Relaxed surfaces of V3Mo2O12 (Pbcn)

Miller indices refer to the conventional cell with roughly a = 12.8 Å, b = 9.2 Å, c = 9.2 Å. A slab's termination, or an adsorbate's site, needn't be the most stable one. Unless it was free, the lattice is the bulk crystal's, which may come from another functional.

A (100) slab with O added as an adsorbate (8 Mo, 49 O and 12 V atoms, net moment 8.2 μB), relaxed in RPBE with the first 50 atoms held:
69
Lattice="9.2564 0 0 0 9.3089 0 0 0 27.446" pbc="T T F"
O 1.627 0.292 6.048
O 7.63 4.947 6.048
O 1.492 2.991 6.982
O 7.764 7.646 6.982
V 1.054 1.192 7.237
V 8.202 5.847 7.237
O 8.522 0.903 7.447
O 0.734 5.557 7.447
O 5.807 1.141 7.797
O 3.449 5.795 7.797
Mo 2.155 4.438 7.947
Mo 7.101 9.092 7.947
O 3.798 3.194 8.208
O 5.459 7.849 8.208
O 1.696 0.633 8.762
O 7.561 5.288 8.762
V 4.91 2.199 8.998
V 4.347 6.854 8.998
O 1.738 4.301 9.701
O 7.518 8.955 9.701
O 6.032 3.196 9.873
O 3.224 7.851 9.873
O 4.022 1.202 10.102
O 5.234 5.856 10.102
Mo 2.354 0.172 10.559
Mo 6.902 4.826 10.559
O 8.553 3.835 10.936
O 0.704 8.489 10.936
O 1.505 1.892 11.208
V 1.001 3.545 11.21
O 7.751 6.546 11.208
V 8.256 8.2 11.21
O 6.205 4.415 12.352
O 3.052 9.07 12.352
O 1.576 4.415 12.594
O 7.68 9.07 12.594
O 6.133 1.892 13.738
V 5.629 3.545 13.736
O 3.123 6.546 13.738
V 3.627 8.2 13.736
O 3.925 3.835 14.01
O 5.332 8.489 14.01
Mo 6.982 0.172 14.387
Mo 2.274 4.826 14.387
O 8.65 1.202 14.844
O 0.606 5.856 14.844
O 1.404 3.196 15.073
O 7.852 7.851 15.073
O 6.367 4.301 15.245
O 2.89 8.955 15.245
V 0.308 2.182 15.921
V 9.002 6.877 15.964
O 6.331 0.617 16.172
O 2.957 5.127 16.159
O 8.451 3.186 16.77
O 0.815 7.811 16.843
O 1.231 1.193 17.001
Mo 6.862 4.364 16.98
O 8.078 5.78 17.115
O 5.436 5.393 17.582
O 3.433 7.482 17.638
Mo 2.414 9.079 17.568
O 3.919 0.88 17.735
V 5.716 1.13 17.731
V 3.648 5.725 17.664
O 6.171 2.905 17.941
O 6.391 0.25 18.875
O 2.95 5.021 18.92
O 1.836 9.044 19.15

A (100) slab with CO added as an adsorbate (1 C, 8 Mo, 49 O and 12 V atoms, net moment 8.1 μB), relaxed in RPBE with the first 50 atoms held:
70
Lattice="9.2564 0 0 0 9.3089 0 0 0 27.446" pbc="T T F"
O 1.627 0.292 6.048
O 7.63 4.947 6.048
O 1.492 2.991 6.982
O 7.764 7.646 6.982
V 1.054 1.192 7.237
V 8.202 5.847 7.237
O 8.522 0.903 7.447
O 0.734 5.557 7.447
O 5.807 1.141 7.797
O 3.449 5.795 7.797
Mo 2.155 4.438 7.947
Mo 7.101 9.092 7.947
O 3.798 3.194 8.208
O 5.459 7.849 8.208
O 1.696 0.633 8.762
O 7.561 5.288 8.762
V 4.91 2.199 8.998
V 4.347 6.854 8.998
O 1.738 4.301 9.701
O 7.518 8.955 9.701
O 6.032 3.196 9.873
O 3.224 7.851 9.873
O 4.022 1.202 10.102
O 5.234 5.856 10.102
Mo 2.354 0.172 10.559
Mo 6.902 4.826 10.559
O 8.553 3.835 10.936
O 0.704 8.489 10.936
O 1.505 1.892 11.208
V 1.001 3.545 11.21
O 7.751 6.546 11.208
V 8.256 8.2 11.21
O 6.205 4.415 12.352
O 3.052 9.07 12.352
O 1.576 4.415 12.594
O 7.68 9.07 12.594
O 6.133 1.892 13.738
V 5.629 3.545 13.736
O 3.123 6.546 13.738
V 3.627 8.2 13.736
O 3.925 3.835 14.01
O 5.332 8.489 14.01
Mo 6.982 0.172 14.387
Mo 2.274 4.826 14.387
O 8.65 1.202 14.844
O 0.606 5.856 14.844
O 1.404 3.196 15.073
O 7.852 7.851 15.073
O 6.367 4.301 15.245
O 2.89 8.955 15.245
V 8.971 6.854 15.921
V 0.274 2.204 15.951
O 6.316 0.543 16.184
O 2.904 5.272 16.153
O 0.819 7.86 16.736
O 8.419 3.17 16.766
Mo 2.428 9.056 16.993
Mo 6.774 4.426 17.077
O 8.056 5.829 17.061
O 1.182 1.136 17.15
O 5.291 5.568 17.444
O 3.871 0.813 17.536
V 5.647 1.109 17.692
V 3.543 5.83 17.702
O 5.948 2.905 17.791
O 3.075 7.614 17.989
O 6.283 0.311 18.93
O 2.999 4.872 18.866
C 7.384 4.57 19.337
O 7.699 4.591 20.429

A (100) slab (8 Mo, 48 O and 12 V atoms, net moment 9.8 μB), relaxed in RPBE with the first 50 atoms held:
68
Lattice="9.2564 0 0 0 9.3089 0 0 0 27.446" pbc="T T F"
O 1.627 0.292 6.048
O 7.63 4.947 6.048
O 1.492 2.991 6.982
O 7.764 7.646 6.982
V 1.054 1.192 7.237
V 8.202 5.847 7.237
O 8.522 0.903 7.447
O 0.734 5.557 7.447
O 5.807 1.141 7.797
O 3.449 5.795 7.797
Mo 2.155 4.438 7.947
Mo 7.101 9.092 7.947
O 3.798 3.194 8.208
O 5.459 7.849 8.208
O 1.696 0.633 8.762
O 7.561 5.288 8.762
V 4.91 2.199 8.998
V 4.347 6.854 8.998
O 1.738 4.301 9.701
O 7.518 8.955 9.701
O 6.032 3.196 9.873
O 3.224 7.851 9.873
O 4.022 1.202 10.102
O 5.234 5.856 10.102
Mo 2.354 0.172 10.559
Mo 6.902 4.826 10.559
O 8.553 3.835 10.936
O 0.704 8.489 10.936
O 1.505 1.892 11.208
V 1.001 3.545 11.21
O 7.751 6.546 11.208
V 8.256 8.2 11.21
O 6.205 4.415 12.352
O 3.052 9.07 12.352
O 1.576 4.415 12.594
O 7.68 9.07 12.594
O 6.133 1.892 13.738
V 5.629 3.545 13.736
O 3.123 6.546 13.738
V 3.627 8.2 13.736
O 3.925 3.835 14.01
O 5.332 8.489 14.01
Mo 6.982 0.172 14.387
Mo 2.274 4.826 14.387
O 8.65 1.202 14.844
O 0.606 5.856 14.844
O 1.404 3.196 15.073
O 7.852 7.851 15.073
O 6.367 4.301 15.245
O 2.89 8.955 15.245
V 0.282 2.199 15.948
V 8.975 6.854 15.948
O 6.325 0.637 16.183
O 2.933 5.29 16.182
O 8.425 3.195 16.737
O 0.83 7.85 16.737
Mo 6.785 4.442 16.999
Mo 2.474 9.096 16.999
O 1.178 1.141 17.152
O 8.08 5.795 17.154
O 3.896 0.908 17.493
O 5.362 5.564 17.489
V 5.683 1.199 17.707
V 3.576 5.851 17.705
O 6.123 3 17.968
O 3.134 7.651 17.965
O 6.253 0.295 18.894
O 3.01 4.944 18.893
